Relaxed surfaces of CaV4O11 (C2/m)

Miller indices refer to the conventional cell with roughly a = 10.1 Å, b = 3.6 Å, c = 13.5 Å, beta = 114.6°. A slab's termination, or an adsorbate's site, needn't be the most stable one. Unless it was free, the lattice is the bulk crystal's, which may come from another functional.

A (10-1) slab (3 Ca, 33 O and 12 V atoms), relaxed in r2SCAN:
48
Lattice="3.6025 0 0 0 13.2216 0 0 0 30.2768" pbc="T T F"
O 0 4.875 7.524
O 1.801 10.051 8.611
V 0 4.546 9.057
O 0 2.838 9.262
O 1.801 4.765 9.661
Ca 1.801 1.825 10.204
O 0 6.225 10.185
V 1.801 9.898 10.169
O 1.801 8.187 10.569
O 0 10.246 10.65
V 1.801 6.41 10.722
O 0 0.389 10.76
O 1.801 11.672 11.054
V 0 12.068 11.443
O 1.801 2.842 12.239
O 1.801 6.056 12.253
O 0 12.196 13.059
O 0 8.66 13.347
V 1.801 2.873 13.863
O 0 3.25 14.263
O 1.801 1.299 14.427
O 1.801 4.573 14.904
V 0 8.355 14.886
Ca 0 0 15.138
O 0 6.611 15.138
V 0 4.866 15.391
O 1.801 8.648 15.373
O 1.801 11.923 15.849
O 0 9.972 16.014
V 1.801 10.349 16.414
O 0 4.562 16.93
O 0 1.026 17.218
O 1.801 7.166 18.024
O 1.801 10.38 18.038
V 0 1.154 18.834
O 1.801 1.549 19.222
O 0 12.832 19.517
O 0 2.975 19.627
V 1.801 6.811 19.555
O 1.801 5.035 19.708
V 1.801 3.324 20.108
O 0 6.997 20.091
Ca 1.801 11.397 20.073
O 1.801 8.456 20.616
O 0 10.384 21.015
V 0 8.676 21.219
O 1.801 3.171 21.665
O 0 8.347 22.753
